Relaxed structures: LaAt3

In LaAt3, every La atom was replaced by Sc, Y, Sm or Lu. Each began in the structure of LaAt3, and the atoms and the lattice relaxed within its symmetry.

LaAt3 (Cmcm), relaxed in HSE06+D3(BJ) (our DFT code):
{"group": "Cmcm", "cell": {"a": 4.424, "b": 13.989, "c": 10.147}, "sites": [["At", "4c", 0, 0.4274, 0.25], ["At", "8f", 0, 0.1399, 0.0625], ["La", "4c", 0, 0.2433, 0.75]]}

LaAt3 (Cmcm), relaxed in rev-vdW-DF2 (CP2K):
{"group": "Cmcm", "cell": {"a": 4.504, "b": 14.778, "c": 10.427}, "sites": [["At", "4c", 0, 0.4217, 0.25], ["At", "8f", 0, 0.1436, 0.0646], ["La", "4c", 0, 0.2424, 0.75]]}

ScAt3 (Cmcm), relaxed in rVV10 (our DFT code):
{"group": "Cmcm", "cell": {"a": 3.944, "b": 13.961, "c": 11.678}, "sites": [["At", "4c", 0, 0.3815, 0.25], ["At", "8f", 0, 0.1286, 0.0808], ["Sc", "4c", 0, 0.2843, 0.75]]}

ScAt3 (Cmcm), relaxed in HSE06+D3(BJ) (our DFT code):
{"group": "Cmcm", "cell": {"a": 3.864, "b": 13.562, "c": 11.185}, "sites": [["At", "4c", 0, 0.3872, 0.25], ["At", "8f", 0, 0.1306, 0.0782], ["Sc", "4c", 0, 0.2796, 0.75]]}

YAt3 (Cmcm), relaxed in rVV10 (our DFT code):
{"group": "Cmcm", "cell": {"a": 4.28, "b": 14.43, "c": 10.39}, "sites": [["At", "4c", 0, 0.4177, 0.25], ["At", "8f", 0, 0.143, 0.0676], ["Y", "4c", 0, 0.2453, 0.75]]}

YAt3 (Cmcm), relaxed in HSE06+D3(BJ) (our DFT code):
{"group": "Cmcm", "cell": {"a": 4.191, "b": 14.01, "c": 9.992}, "sites": [["At", "4c", 0, 0.422, 0.25], ["At", "8f", 0, 0.1432, 0.0658], ["Y", "4c", 0, 0.2426, 0.75]]}

LuAt3 (Cmcm), relaxed in rVV10 (our DFT code):
{"group": "Cmcm", "cell": {"a": 4.077, "b": 14.136, "c": 11.508}, "sites": [["At", "4c", 0, 0.3922, 0.25], ["At", "8f", 0, 0.1316, 0.0755], ["Lu", "4c", 0, 0.2758, 0.75]]}

LuAt3 (Cmcm), held on the lattice of LaAt3, relaxed in r2SCAN+D3(BJ) (our DFT code):
{"group": "Cmcm", "cell": {"a": 4.496, "b": 14.606, "c": 10.398}, "sites": [["At", "4c", 0, 0.4034, 0.25], ["At", "8f", 0, 0.1491, 0.0707], ["Lu", "4c", 0, 0.248, 0.75]]}

LuAt3 (Cmcm), held on the lattice of LaAt3, relaxed in rVV10 (our DFT code):
{"group": "Cmcm", "cell": {"a": 4.532, "b": 14.455, "c": 10.451}, "sites": [["At", "4c", 0, 0.408, 0.25], ["At", "8f", 0, 0.1464, 0.0696], ["Lu", "4c", 0, 0.2473, 0.75]]}

LuAt3 (Cmcm), held on the lattice of LaAt3, relaxed in HSE06+D3(BJ) (our DFT code):
{"group": "Cmcm", "cell": {"a": 4.425, "b": 13.986, "c": 10.145}, "sites": [["At", "4c", 0, 0.4124, 0.25], ["At", "8f", 0, 0.1459, 0.0683], ["Lu", "4c", 0, 0.2456, 0.75]]}
